Relaxed structures from a DFT study of an O vacancy near the interface of amorphous ZrO2 on amorphous Al2O3

They can include metastable forms and reference structures, such as a clean host or a free molecule. Learned potentials proposed many of the starting structures, and made any amorphous part.

A periodic cell (Al104O315Zr80, charge +2), relaxed in HSE06:
499
Lattice="11 11 0 -11 11 0 0 0 23.5601" pbc="T T T"
Al 3.271 7.127 0.043
O 0.721 15.496 0.08
O 0.7 4.501 0.153
Zr 0.009 6.539 0.161
Zr -0.006 17.507 0.196
Zr 1.169 20.489 0.271
O 6.899 7.26 0.423
Zr 1.083 9.437 0.35
Zr -6.389 13.227 0.419
Zr 4.628 13.241 0.435
O -1.398 3.07 0.521
O 3.725 5.414 0.534
O -3.91 7.225 0.51
O -8.683 11.176 0.492
O -1.381 14.057 0.494
O 3.86 16.355 0.495
O 2.314 11.105 0.555
Zr -2.898 12.811 0.784
Zr 8.104 12.784 0.786
Zr -2.975 8.872 1.037
Zr -6.546 9.998 1.033
Zr 4.406 9.982 1.018
O -0.936 8.25 1.054
Zr 7.887 8.88 1.08
O -1.273 18.983 1.106
O 1.633 7.543 1.255
O -6.679 7.712 1.444
O 4.329 7.778 1.388
O 8.447 10.91 1.39
O -2.48 10.95 1.422
O -3.583 15.989 1.391
O 1.292 18.685 1.43
O 0.871 1.961 1.644
O -3.584 4.97 1.619
O 0.858 12.865 1.627
O -4.73 9.753 1.724
Zr 5.36 5.789 1.804
Zr -5.633 5.716 1.948
O 6.183 9.78 1.887
O -6.691 12.025 1.985
O 4.317 12.06 2
O -6.004 14.651 1.99
O -0.766 16.608 2.004
O -0.794 5.826 2.118
O 4.979 14.643 2.051
Zr 0.03 14.702 2.134
Zr -0.004 3.824 2.168
O 0.546 20.989 2.206
O 0.737 9.79 2.355
O 6.93 12.644 2.543
O -7.854 9.803 2.595
O -4.073 12.651 2.605
O 3.299 9.856 2.696
Zr -8.966 11.615 2.723
Zr 2.039 11.548 2.755
Zr -0.34 19.256 2.906
O 1.659 15.289 3.011
O 1.587 4.314 3.123
Zr -0.358 8.05 3.063
O -2.516 8.95 3.102
O 8.472 9.052 3.13
Zr -2.607 16.306 3.088
Zr 2.944 7.895 3.175
O -4.223 17.687 3.23
Zr 2.981 18.865 3.229
O 3.957 6.15 3.343
Zr -3.568 10.796 3.327
Zr -2.713 5.334 3.43
O -4.344 6.69 3.389
Zr 7.303 10.828 3.417
O 3.919 17.074 3.394
O -1.495 14.519 3.51
O -1.533 3.564 3.564
Zr 5.147 13.343 3.604
Zr -5.874 13.404 3.604
O 1.241 7.042 3.875
O 1.193 18.127 3.916
O -7.748 12.625 4.081
O 3.219 12.602 4.101
O 6.93 14.915 4.227
O -3.911 15.157 4.244
O -1.587 17.893 4.24
O 8.977 11.599 4.266
O -1.611 6.962 4.387
O -2.084 11.712 4.351
O 0.903 11.727 4.442
O -4.866 9.703 4.499
O -10.033 11.74 4.456
Zr 2.682 5.021 4.61
Zr 2.691 15.835 4.572
Zr 7.572 7.915 4.702
O 6.114 9.439 4.695
O -6.545 14.971 4.689
O 4.411 14.832 4.781
O -0.112 20.048 4.833
Zr -3.523 7.966 4.889
O -0.066 8.975 4.938
O 6.476 12.35 5.022
Zr 8.337 13.464 4.993
O -7.491 8.404 5.054
O 3.367 8.436 5.069
Zr -2.676 13.616 5.066
O -4.628 12.768 5.261
Zr -0.637 10.815 5.548
Zr 10.42 10.857 5.54
O 1.627 14.39 5.607
O 1.878 3.427 5.676
O -3.459 5.989 5.716
O -2.414 9.5 5.754
Zr 0.16 18.176 5.76
O 8.467 9.331 5.899
Zr 2.225 12.448 5.945
Zr -8.677 12.415 5.961
Zr 5.894 15.715 6.025
Zr -5.152 15.791 6.022
O -3.792 17.449 6.018
Zr -0.09 7.168 6.078
Zr -6.219 9.475 6.143
Zr 4.578 9.573 6.082
O 1.725 16.888 6.083
O -0.998 1.903 6.246
O 1.619 5.959 6.166
O -6.868 11.436 6.249
O -0.756 5.17 6.266
O 4.078 11.462 6.266
O -0.988 13.042 6.297
O 4.161 5.955 6.469
O -3.22 3.46 6.649
O -4.518 8.358 6.641
O -0.792 16.579 6.6
O 4.257 16.885 6.551
O -3.197 14.785 6.661
O -9.698 10.854 6.762
O 1.242 10.898 6.775
Zr 0.771 4.151 7.216
O 5.007 14.184 7.214
O -6.138 14.318 7.211
Zr 0.701 15.181 7.257
O 1.113 8.135 7.446
Zr -5.306 12.455 7.43
O 1.056 19.059 7.356
Zr -2.436 5.235 7.536
Zr -3.213 9.777 7.583
O -1.101 10.531 7.619
O 9.975 10.49 7.593
O -3.246 11.895 7.58
Zr 5.765 12.327 7.559
Zr -2.637 16.564 7.647
Zr 2.864 6.906 7.692
O -1.528 7.237 7.679
O 5.96 10.092 7.672
Zr 2.942 17.87 7.682
Zr 8.015 9.664 7.798
O 7.8 11.808 7.765
O 1.535 2.317 7.897
O 3.793 8.745 7.904
O -7.262 8.756 7.928
O -5.205 10.396 7.903
O 1.674 13.382 7.898
O -4.489 5.233 7.992
O -4.638 16.318 8.094
O -2.234 18.65 8.099
Zr -1.4 1.633 8.269
Zr -1.437 12.664 8.268
O -0.969 3.739 8.401
O 1.551 5.464 8.548
Zr 0.727 9.902 8.477
O -0.889 14.715 8.482
O 1.643 16.442 8.518
Zr 0.789 20.84 8.45
O 4.071 11.882 8.829
O -7.058 12.005 8.853
Zr -5.951 15.208 9.075
Zr 5.17 15.193 9.051
O -4.875 13.414 9.233
O 6.184 13.377 9.277
O -2.646 9.246 9.442
O 0.034 0.739 9.529
O 4.072 6.065 9.468
Zr -6.687 10.063 9.537
O 0.064 11.798 9.508
O 4.164 17.035 9.461
O -2.363 5.576 9.572
Zr 4.336 9.961 9.558
O -2.347 16.6 9.631
O 3.164 3.651 9.803
O 8.568 9.623 9.788
O -8.797 10.408 9.804
O 2.226 10.417 9.795
Zr -8.772 12.774 9.777
Zr 2.314 12.756 9.759
O 3.288 14.601 9.761
Zr -1.517 7.439 9.907
O 0.048 8.752 10.045
O 0.121 19.682 10.03
O -2.031 2.187 10.118
O -2.033 13.187 10.136
Zr -1.562 18.528 10.074
O -5.231 8.529 10.153
O 5.824 8.494 10.166
O 2.272 7.43 10.277
O 2.357 18.395 10.281
Zr 2.093 5.371 10.51
Zr 2.243 16.321 10.474
Zr -1.383 4.057 10.639
O 5.852 10.962 10.588
Zr -1.342 15.085 10.637
O 0.792 3.747 10.654
O -5.152 10.972 10.656
O 0.889 14.793 10.668
O -0.326 6.098 11.094
Zr 4.513 7.243 11.108
Zr -6.497 7.305 11.1
Zr -5.389 12.894 11.13
O -5.415 15.043 11.1
O 5.651 15.017 11.085
Zr -3.701 9.632 11.177
Zr 5.695 12.877 11.186
O -0.39 17.102 11.16
Zr 7.264 9.687 11.297
O 3.704 9.099 11.434
O -7.304 12.573 11.431
O 3.77 12.564 11.425
O -7.326 9.141 11.453
Zr 10.16 11.836 11.469
Zr -0.776 11.888 11.463
O -2.535 7.872 11.578
Zr 1.572 8.954 11.575
Zr 1.577 19.941 11.58
O 1.279 1.441 11.74
O 1.352 12.472 11.711
O -2.611 18.899 11.689
O -2.744 11.332 11.91
O 8.148 11.439 11.995
O -2.731 15.457 12.147
O -2.727 4.474 12.158
O 3.249 5.943 12.203
O -4.805 6.571 12.189
O 6.172 6.558 12.229
O 3.278 16.916 12.204
O -0.83 2.714 12.263
Al -4.45 4.841 12.295
O -0.009 10.143 12.277
O -0.76 13.751 12.253
Al -4.446 15.823 12.287
O -0.052 21.104 12.292
Al 0.871 3.169 12.368
Al 0.942 14.202 12.368
Al -0.209 6.296 12.874
Al -8.271 12.22 12.904
Al 2.777 12.227 12.896
O -4.518 13.096 12.934
Al -0.203 17.278 12.917
O 1.15 7.476 13.015
O 6.457 13.155 13.021
O 1.162 18.463 13.024
Al -3.428 7.364 13.105
O -4.03 9.113 13.136
O 0.685 4.79 13.207
O 6.926 9.124 13.243
Al -3.478 18.358 13.193
O 0.713 15.787 13.252
O -8.892 10.475 13.402
O 2.138 10.482 13.386
O 2.205 2.89 13.539
Al -2.877 12.334 13.507
O 2.257 13.895 13.546
Al 8.109 12.38 13.577
O -1.877 6.342 13.684
O -1.885 17.32 13.719
Al 2.77 6.597 13.822
O 4.27 11.642 13.83
O -6.756 11.655 13.819
O -1.159 11.764 13.825
Al 2.774 17.587 13.816
O 9.818 11.75 13.86
O -4.364 15.632 14.048
Al -2.573 4.58 14.148
O -4.356 4.666 14.056
O -7.432 8.197 14.126
Al 0.339 10.694 14.054
Al -2.577 15.563 14.145
Al 0.313 21.677 14.068
O 3.57 8.197 14.151
Al -7.415 10.024 14.427
Al 3.584 10.023 14.442
Al -5.368 12.524 14.409
O -2.339 13.827 14.435
O -2.334 2.851 14.48
Al 5.613 12.542 14.472
O 4.391 5.877 14.671
O -3.96 11.454 14.701
O 4.4 16.888 14.658
Al 1.524 4.075 14.84
Al -4.137 9.679 14.822
O 7.032 11.493 14.775
O 6.775 7.303 14.944
O -4.21 7.357 14.891
Al 6.847 9.729 14.903
Al 1.529 15.079 14.856
O 0.844 1.188 15.094
Al -0.773 2.12 15.11
O 0.855 12.206 15.076
Al -0.774 13.131 15.081
O 1.952 5.821 15.248
Al 4.913 7.542 15.212
Al -6.082 7.558 15.18
Al -5.584 15.625 15.305
Al 5.419 15.646 15.309
O 1.966 16.825 15.266
O -5.811 9.505 15.424
O -0.181 9.651 15.379
O -0.196 20.637 15.406
O -0.166 3.832 15.496
O 5.175 9.504 15.474
O -0.17 14.835 15.508
O -5.766 13.825 15.552
O 5.212 13.864 15.573
O -2.762 9.182 15.815
O 8.218 9.173 15.863
O -2.57 5.224 15.971
O -7.941 10.785 15.954
O 3.043 10.789 15.953
O -2.573 16.205 15.987
Al -2.786 7.316 16.072
Al -2.795 18.299 16.111
O 2.386 3.176 16.165
Al -8.818 12.323 16.224
Al 2.179 12.331 16.229
O 2.381 14.182 16.179
O -1.015 7.087 16.372
O -1.021 18.077 16.4
Al -1.679 10.427 16.527
O -1.381 12.226 16.48
O 9.604 12.208 16.503
Al -0.77 5.187 16.609
Al 9.324 10.409 16.56
Al -0.767 16.182 16.631
Al 0.053 8.466 16.667
Al 0.053 19.451 16.692
O -6.663 7.372 16.842
O 4.34 7.365 16.874
Al 2.224 6.237 16.992
Al 2.238 17.242 17.002
O -5.16 15.886 17.064
O 5.852 15.895 17.068
Al -6.661 10.303 17.177
Al 4.347 10.312 17.168
O 1.619 7.918 17.323
Al -5.515 13.418 17.323
Al 5.489 13.438 17.331
O -5.726 11.744 17.439
O 5.268 11.767 17.366
O 1.62 18.914 17.354
Al -3.361 4.665 17.514
O 0.689 5.5 17.546
O -3.77 13.855 17.544
Al -3.376 15.665 17.519
O 7.236 13.852 17.556
O 0.695 16.514 17.576
O -3.633 7.155 17.662
Al -2.507 12.659 17.732
O -3.638 18.145 17.699
O -0.649 9.709 17.798
O -2.986 10.98 17.789
Al 8.485 12.641 17.76
O -0.647 20.686 17.829
O 8.025 10.953 17.855
O -8.576 12.53 17.935
O 2.448 12.536 17.94
Al 2.496 3.375 17.957
Al -5.372 7.625 17.983
Al 5.626 7.64 18.016
Al 2.516 14.375 17.968
O -1.45 4.366 18.108
O 3.158 5.178 18.07
O -1.437 15.373 18.127
O 3.17 16.179 18.078
O -5.462 9.349 18.194
O 5.548 9.368 18.206
O -8.036 10.059 18.402
O 2.98 10.069 18.394
Al 4.864 4.981 18.612
O -6.647 14.155 18.557
O 4.375 14.165 18.584
Al 4.876 15.983 18.622
Al 2.122 8.657 18.858
Al -4.11 10.238 18.876
Al 6.909 10.192 18.942
Al 2.112 19.651 18.891
O 1.123 3.543 19.132
O 1.154 14.548 19.147
Al 0.103 5.052 19.222
Al 0.126 16.039 19.249
O -1.879 2.033 19.329
O -3.404 5.117 19.262
O -5.689 6.582 19.34
O -1.895 13.041 19.311
O -3.405 16.104 19.27
O 5.314 6.582 19.367
Al -2.978 6.958 19.432
Al -0.328 10.373 19.41
Al -8.363 11.5 19.438
Al 2.655 11.5 19.443
Al -0.337 21.358 19.439
Al -3.012 17.919 19.491
O -1.252 6.822 19.643
O -3.318 8.852 19.665
O 0.832 11.624 19.744
O -1.29 17.849 19.73
Al -2.22 3.816 19.772
O 7.596 8.769 19.757
O 0.663 8.977 19.827
O -10.185 11.618 19.757
Al -2.213 14.812 19.765
O 0.66 19.969 19.871
O 3.021 7.908 20.148
O 1.104 6.221 20.171
O 3.016 18.902 20.187
O -4.324 11.416 20.262
O 6.665 11.392 20.292
O 1.075 17.214 20.271
Al 0.946 2.303 20.376
Al 0.964 13.299 20.383
O -5.707 15.409 20.396
O 5.305 15.424 20.438
O -8.301 12.99 20.463
O 2.719 12.994 20.472
Al 0.003 7.542 20.595
O 9.398 10.734 20.582
O -1.572 10.779 20.567
Al -7.075 14.203 20.554
Al 3.937 14.214 20.584
O -0.786 4.217 20.747
Al -2.764 12.266 20.701
Al 8.231 12.253 20.708
O -0.768 15.186 20.731
Al -0.021 18.554 20.663
O -7.285 10.63 20.756
O 3.713 10.63 20.767
Al 2.666 6.298 20.993
O -3.206 14.021 21.039
O 7.782 14.003 21.025
Al 2.665 17.305 21.037
Al 5.652 6.046 21.148
Al -5.231 6.06 21.111
O -3.718 6.979 21.144
O 2.957 4.521 21.339
Al -7.032 8.894 21.339
O -3.75 17.888 21.27
Al -3.754 8.71 21.365
Al 3.915 8.873 21.366
Al -5.753 11.284 21.426
O 2.954 15.536 21.367
Al 7.177 8.641 21.463
Al 5.237 11.273 21.454
O -5.989 13.207 21.579
O 5.021 13.221 21.612
O 5.605 9.346 21.725
O -5.343 9.371 21.655
Al -4.675 14.428 21.809
Al 6.345 14.45 21.828
O -6.616 6.944 21.886
O 4.276 6.941 21.918
O 0.42 2.407 22.095
O 0.43 13.378 22.092
O 0.04 8.046 22.307
Al -1.503 10.627 22.311
Al 9.461 10.591 22.337
O 0.066 19.09 22.38
O -4.579 5.065 22.536
O -2.562 12.009 22.485
O 8.434 12.003 22.482
Al -0.674 14.834 22.534
Al -0.686 3.838 22.557
O -2.632 9.297 22.598
O 8.319 9.276 22.641
O -4.734 16.023 22.554
O 1.915 6.335 22.653
O 2.025 17.406 22.772
O -1.621 16.506 22.887
O -1.607 5.483 22.964
O -7.828 8.894 23.05
O 3.056 8.911 23.02
Al 2.466 4.549 23.103
O 0.031 10.929 23.07
Al 2.497 15.537 23.131
O 0.016 21.917 23.05
O -5.929 11.335 23.214
O 5.099 11.35 23.245
Al -3.337 16.802 23.306
O 2.754 2.788 23.433
Al 1.264 1.566 23.468
Al -3.273 5.674 23.537
Al 1.269 12.497 23.458
O -4.463 13.663 23.478
O 6.552 13.719 23.505
O 2.756 13.761 23.453
Al 3.549 18.073 23.503

A periodic cell (Al104O315Zr80, charge +1, net moment 1 μB), relaxed in HSE06:
499
Lattice="11 11 0 -11 11 0 0 0 23.5601" pbc="T T T"
Al 3.288 7.117 0.045
O 0.724 15.499 0.123
Al 3.286 18.136 0.056
O 0.706 4.5 0.164
Zr 0.021 6.54 0.169
Zr 0.039 17.546 0.158
Zr 1.11 9.446 0.37
Zr 4.625 13.236 0.445
Zr -6.372 13.259 0.409
Zr 1.125 20.473 0.404
O -1.384 3.073 0.535
O 3.731 5.393 0.524
O -3.85 7.263 0.496
O 7.145 7.257 0.498
O -1.371 14.073 0.492
O 3.733 16.412 0.54
O 2.324 11.131 0.579
O -8.693 11.162 0.572
Zr -2.874 12.809 0.787
Zr 8.126 12.813 0.832
Zr -6.501 9.976 0.991
Zr 4.469 9.961 1.01
O -0.888 8.274 1.065
Zr -2.94 8.913 1.053
Zr 8.072 8.884 1.087
O -0.9 19.26 1.117
O 1.682 7.538 1.24
O 1.688 18.572 1.208
O -6.607 7.761 1.393
O 4.378 7.752 1.379
O -2.421 10.967 1.428
O 8.535 10.946 1.482
O -3.557 15.948 1.477
O -3.583 4.987 1.62
O 0.884 1.955 1.695
O -4.681 9.808 1.716
O 0.88 12.908 1.658
O 6.286 9.747 1.782
Zr 5.334 5.739 1.861
Zr -5.676 5.767 1.893
O -6.683 12.103 1.982
O 4.412 12.061 2.018
O -5.982 14.677 1.995
O 4.988 14.665 2.004
O -0.763 5.844 2.122
Zr 0.052 14.768 2.133
O -0.764 16.781 2.051
Zr -0.002 3.823 2.204
O 0.796 9.773 2.383
O 0.808 20.811 2.408
O -7.629 9.885 2.648
O -4.057 12.642 2.56
O 3.352 9.856 2.675
Zr -8.836 11.62 2.741
O 7.049 12.688 2.7
Zr 2.072 11.558 2.766
Zr -0.366 8.037 3.076
O -2.495 8.968 3.112
O 1.614 15.327 3.081
Zr -0.296 19.035 3.114
O 1.573 4.316 3.171
Zr 2.943 7.902 3.152
O 8.441 8.941 3.177
Zr -2.635 16.282 3.206
Zr 3.031 18.944 3.19
O 3.909 6.13 3.324
Zr 7.357 10.777 3.348
Zr -2.758 5.326 3.443
O -4.345 6.716 3.365
Zr -3.575 10.815 3.377
O 3.947 17.143 3.374
O -4.328 17.57 3.355
O -1.484 14.542 3.503
O -1.565 3.546 3.574
Zr -5.806 13.402 3.602
Zr 5.131 13.438 3.634
O 1.339 18.061 3.781
O 1.251 7.07 3.885
O -7.653 12.618 4.133
O 3.249 12.6 4.106
O -1.998 11.724 4.288
O 6.887 14.949 4.254
O -3.928 15.019 4.269
O -1.628 17.855 4.313
O -1.619 6.958 4.391
O -4.88 9.642 4.471
O 8.858 11.46 4.541
O 0.938 11.736 4.451
O -9.938 11.801 4.48
Zr 2.7 5.026 4.642
Zr 2.572 16.096 4.625
O 6.227 9.632 4.699
O -6.523 14.965 4.684
O 4.328 14.954 4.699
Zr 7.414 7.859 4.812
Zr -3.53 7.979 4.86
O -0.148 19.986 4.938
O 3.479 8.409 5.03
O -0.076 8.968 4.959
Zr 8.278 13.459 5.048
O -7.513 8.448 5.077
Zr -2.633 13.551 5.056
O -4.535 12.557 5.151
O 6.336 12.562 5.238
Zr -0.612 10.813 5.546
Zr 10.601 10.911 5.514
O 1.754 14.472 5.647
O 1.913 3.43 5.7
O -3.506 5.998 5.689
O -2.453 9.572 5.715
Zr 2.248 12.468 5.947
Zr -8.573 12.454 6.025
Zr -5.152 15.754 6.047
Zr 5.746 15.817 5.977
O -3.646 17.174 6.002
Zr -0.105 7.176 6.093
Zr 4.645 9.521 6.111
O 1.399 17.017 6.139
O -0.928 1.992 6.229
O 1.602 5.956 6.172
O 8.625 8.72 6.175
Zr -6.215 9.454 6.151
Zr -0.46 18.23 6.225
O -0.79 5.21 6.297
O -6.804 11.433 6.284
O 4.055 11.461 6.302
O -0.961 13.015 6.31
O -0.968 16.188 6.329
O 4.022 16.936 6.424
O 4.141 5.902 6.481
O -4.509 8.337 6.639
O -3.193 3.486 6.69
O -3.352 14.481 6.748
O -9.657 10.914 6.811
O 1.254 10.901 6.778
Zr 0.747 4.151 7.204
O -6.172 14.244 7.218
O 4.888 14.3 7.176
Zr 0.644 15.185 7.181
Zr -5.225 12.436 7.434
Zr 5.694 12.425 7.412
O 0.973 19.16 7.437
Zr -2.508 5.276 7.506
O 1.119 8.115 7.457
O 9.924 10.545 7.511
Zr -3.191 9.716 7.588
O -1.079 10.487 7.607
O -3.2 11.824 7.63
O 7.779 11.875 7.598
Zr 2.727 17.947 7.633
Zr 2.868 6.888 7.713
O -1.592 7.317 7.66
Zr 7.881 9.812 7.656
Zr -2.585 16.203 7.707
O 5.857 10.286 7.8
O 1.565 2.352 7.927
O -4.595 5.318 7.927
O 3.789 8.734 7.924
O -7.283 8.755 7.932
O -5.177 10.377 7.93
O 1.547 13.373 7.907
O -1.52 18.078 7.97
O -4.63 16.246 8.098
Zr -1.434 1.693 8.215
Zr -1.423 12.619 8.277
O -0.969 3.763 8.414
Zr 0.741 9.888 8.466
O -1.026 14.756 8.479
O 1.543 16.441 8.517
Zr 0.716 20.908 8.495
O 1.545 5.448 8.551
O -7.058 11.994 8.865
O 4.004 11.975 8.862
Zr 5.112 15.242 9.023
Zr -5.96 15.166 9.082
O 6.15 13.428 9.194
O -4.861 13.385 9.252
O 4.095 17.053 9.447
O -0.024 0.752 9.501
O -2.401 5.595 9.542
O 4.072 6.043 9.46
O -2.632 9.267 9.483
O 8.365 9.276 9.486
Zr -6.7 10.047 9.525
Zr 4.322 10.029 9.534
O 0.029 11.75 9.531
O 3.244 14.627 9.749
O -2.494 16.523 9.736
O 3.162 3.65 9.837
O -8.825 10.422 9.823
O 2.213 10.421 9.793
Zr -8.743 12.78 9.781
Zr 2.264 12.785 9.751
Zr -1.534 7.453 9.913
O 0.053 8.735 10.045
Zr -1.516 18.385 10.032
O -2.064 2.2 10.092
O -2.036 13.154 10.147
O 0.035 19.735 10.066
O -5.232 8.514 10.153
O 5.774 8.507 10.163
O 2.284 7.42 10.272
O 2.262 18.401 10.252
Zr 2.091 5.363 10.512
Zr 2.179 16.331 10.452
Zr -1.401 4.069 10.611
O 5.864 10.971 10.607
O 0.774 3.764 10.655
O -5.183 10.948 10.683
O 0.852 14.756 10.662
Zr -1.392 15.037 10.678
O -0.357 6.101 11.091
Zr -6.515 7.28 11.071
Zr 4.482 7.263 11.088
Zr 5.631 12.904 11.087
O -5.411 15.018 11.105
O 5.624 15.05 11.053
Zr -3.723 9.621 11.189
Zr 7.265 9.623 11.218
Zr -5.366 12.871 11.159
O -0.37 17.062 11.152
O -7.346 9.109 11.428
O 3.677 9.117 11.43
O -7.286 12.588 11.449
O 3.729 12.591 11.431
Zr -0.812 0.858 11.453
Zr -0.795 11.857 11.484
O -2.551 7.862 11.589
Zr 1.565 8.955 11.568
Zr 1.557 19.941 11.571
O 1.29 1.461 11.727
O 1.318 12.454 11.727
O -2.567 18.894 11.653
O -2.773 11.332 11.934
O 8.227 11.332 11.92
O -2.741 4.484 12.134
O -0.841 2.723 12.246
O 3.245 5.941 12.205
O -4.826 6.575 12.189
O 6.176 6.558 12.202
O -2.745 15.426 12.199
O 3.246 16.935 12.187
Al -4.462 4.845 12.27
O -0.027 10.119 12.297
O -0.787 13.727 12.281
Al -4.463 15.824 12.291
O -0.034 21.132 12.291
Al 0.862 3.183 12.363
Al 0.918 14.185 12.371
Al -0.225 6.297 12.868
Al -8.266 12.23 12.909
Al 2.756 12.223 12.897
O 6.475 13.106 12.914
Al -0.209 17.272 12.924
O 1.142 7.471 13.007
O -4.52 13.098 12.968
O 1.139 18.465 13.025
Al -3.445 7.357 13.115
O 0.671 4.794 13.208
O -4.037 9.107 13.155
O 6.909 9.114 13.171
O 0.698 15.778 13.245
Al -3.467 18.355 13.151
O -8.886 10.487 13.4
O 2.124 10.481 13.397
O 2.192 2.897 13.54
Al -2.885 12.327 13.533
Al 8.117 12.351 13.506
O 2.235 13.888 13.55
O -1.89 6.333 13.686
O -1.891 17.319 13.706
Al 2.762 6.602 13.819
O 4.256 11.648 13.819
O -6.756 11.659 13.832
O -1.169 11.748 13.847
O 9.819 11.756 13.845
Al 2.765 17.591 13.808
O -4.369 4.647 14.031
Al -2.585 4.57 14.131
O -7.446 8.199 14.139
O 3.562 8.202 14.146
Al -10.681 10.686 14.062
Al 0.333 10.681 14.07
O -4.381 15.642 14.057
Al -2.595 15.55 14.153
O -2.354 2.836 14.441
Al -7.423 10.026 14.432
Al 3.585 10.028 14.435
Al -5.374 12.524 14.438
Al 5.628 12.545 14.396
O -2.352 13.816 14.468
O 4.385 5.887 14.675
O -3.968 11.449 14.727
O 7.033 11.478 14.705
O 4.397 16.885 14.653
Al 1.51 4.077 14.84
Al -4.145 9.676 14.838
Al 6.85 9.712 14.845
O -4.22 7.343 14.903
O 6.782 7.331 14.915
Al 1.526 15.073 14.854
O 0.837 1.196 15.092
Al -0.792 2.121 15.094
O 0.849 12.194 15.094
Al -0.778 13.12 15.096
O 1.944 5.822 15.245
Al -6.092 7.553 15.188
Al 4.914 7.554 15.199
Al -5.597 15.634 15.313
Al 5.417 15.638 15.297
O 1.965 16.82 15.253
O -5.82 9.5 15.434
O 5.185 9.509 15.448
O -0.187 9.636 15.393
O -0.191 20.644 15.398
O -0.185 3.832 15.486
O 5.231 13.844 15.538
O -0.172 14.825 15.503
O -5.781 13.838 15.562
O -2.772 9.174 15.831
O 8.223 9.186 15.826
O -2.58 5.213 15.968
O -7.951 10.787 15.954
O 3.055 10.789 15.954
O -2.575 16.209 15.981
Al -2.801 7.309 16.089
Al -2.794 18.313 16.093
O 2.372 3.182 16.169
Al -8.825 12.327 16.227
Al 2.188 12.328 16.23
O 2.39 14.178 16.176
O -1.027 7.078 16.388
O -1.021 18.083 16.387
Al -1.686 10.416 16.542
Al 9.32 10.419 16.546
O -1.386 12.212 16.495
O 9.603 12.22 16.497
Al -0.779 5.181 16.611
Al -0.768 16.181 16.617
Al 0.046 8.455 16.682
Al 0.053 19.458 16.685
O -6.67 7.367 16.852
O 4.349 7.385 16.863
Al 2.218 6.231 16.989
Al 2.245 17.238 16.994
O -5.155 15.893 17.067
O 5.847 15.883 17.059
Al -6.66 10.309 17.173
Al 4.354 10.311 17.169
O 1.615 7.907 17.333
Al -5.516 13.428 17.328
Al 5.492 13.434 17.31
O 1.619 18.911 17.34
O -5.734 11.756 17.41
O 5.271 11.764 17.399
Al -3.365 4.654 17.509
O 0.689 5.486 17.542
O 7.236 13.849 17.532
O -3.77 13.852 17.543
Al -3.368 15.659 17.515
O 0.704 16.494 17.544
O -3.648 7.154 17.678
Al -2.514 12.649 17.743
O -3.633 18.168 17.685
O -0.651 9.7 17.811
O -2.989 10.968 17.812
O 8.023 10.964 17.833
Al 8.486 12.649 17.759
O -0.649 20.7 17.818
O -8.556 12.536 17.936
O 2.467 12.534 17.938
Al 2.504 3.377 17.961
Al -5.387 7.63 18.003
Al 5.631 7.647 18.007
Al 2.527 14.375 17.967
O -1.444 4.363 18.112
O 3.167 5.18 18.062
O -1.431 15.367 18.114
O 3.181 16.172 18.07
O -5.459 9.358 18.197
O 5.557 9.373 18.209
O -8.034 10.065 18.391
O 2.981 10.059 18.39
Al 4.874 4.994 18.62
O -6.631 14.169 18.576
O 4.396 14.167 18.589
Al 4.891 15.981 18.63
Al 2.127 8.647 18.867
Al -4.1 10.217 18.907
Al 6.914 10.216 18.932
Al 2.122 19.651 18.876
O 1.138 3.538 19.143
O 1.158 14.535 19.14
Al 0.116 5.039 19.224
Al 0.137 16.035 19.222
O -1.911 2.051 19.335
O -3.408 5.104 19.253
O -1.893 13.046 19.313
O -3.396 16.114 19.257
O -5.698 6.58 19.36
O 5.312 6.594 19.359
Al -0.313 10.372 19.416
Al -8.343 11.498 19.441
Al 2.675 11.493 19.439
Al -0.324 21.368 19.43
Al -3.005 6.94 19.46
Al -2.995 17.941 19.471
O -1.275 6.826 19.672
O -3.345 8.827 19.709
O 7.655 8.818 19.737
O 0.852 11.62 19.748
O -1.27 17.834 19.683
Al -2.215 3.828 19.785
O 0.667 8.971 19.832
O -10.168 11.625 19.755
Al -2.201 14.824 19.766
O 0.666 19.974 19.845
O 1.109 6.227 20.16
O 3.031 7.909 20.16
O 1.117 17.228 20.166
O 3.037 18.915 20.163
O -4.317 11.411 20.274
O 6.686 11.408 20.3
Al 0.973 2.301 20.397
Al 0.993 13.296 20.387
O -5.691 15.434 20.423
O -8.277 12.989 20.467
O 2.746 12.985 20.467
O 5.334 15.427 20.462
Al -0.002 7.538 20.601
O -1.561 10.783 20.564
O 9.432 10.782 20.588
Al -7.056 14.211 20.557
Al 3.968 14.205 20.578
Al 0.003 18.537 20.614
O -0.768 4.219 20.749
O -7.262 10.627 20.745
Al -2.758 12.272 20.705
Al 8.24 12.275 20.739
O -0.754 15.205 20.732
O 3.741 10.621 20.756
Al 2.671 6.298 20.994
O -3.195 14.032 21.037
Al 2.688 17.302 20.994
O 7.816 14.035 21.082
Al -5.296 6.072 21.18
Al 5.69 6.075 21.154
O -3.751 6.947 21.179
O -3.741 17.935 21.213
O 2.957 4.517 21.334
O 2.973 15.518 21.338
Al -3.767 8.683 21.418
Al 7.23 8.676 21.444
Al -7.048 8.877 21.372
Al 3.945 8.869 21.372
Al -5.748 11.287 21.432
Al 5.254 11.276 21.454
O -5.965 13.226 21.577
O 5.048 13.221 21.617
O 5.641 9.348 21.723
O -5.352 9.364 21.716
Al -4.654 14.457 21.816
O 4.298 6.944 21.925
O -6.691 6.95 21.93
Al 6.355 14.462 21.862
O 0.427 2.401 22.111
O 0.45 13.392 22.096
O 0.05 8.041 22.312
Al -1.484 10.632 22.311
Al 9.508 10.624 22.334
O 0.031 19.054 22.322
O -2.545 12.015 22.481
O 8.447 12.008 22.521
Al -0.657 14.841 22.539
Al -0.677 3.84 22.564
O -4.635 5.068 22.614
O 1.925 6.33 22.649
O -2.61 9.303 22.599
O 8.377 9.3 22.636
O -4.666 16.062 22.568
O 1.939 17.342 22.643
O -1.582 16.499 22.913
O -1.601 5.479 22.968
O -7.887 8.941 23.034
O 3.089 8.919 23.03
Al 2.463 4.538 23.101
O 0.052 10.933 23.076
Al 2.486 15.542 23.101
O 0.024 21.943 23.12
O 5.09 11.346 23.235
O -5.922 11.373 23.213
O 2.75 2.775 23.437
O 2.761 13.768 23.445
Al -3.27 16.724 23.42
Al 1.25 1.548 23.514
Al -3.268 5.693 23.544
Al 1.276 12.518 23.483
O -4.44 13.692 23.477
O 6.566 13.693 23.535
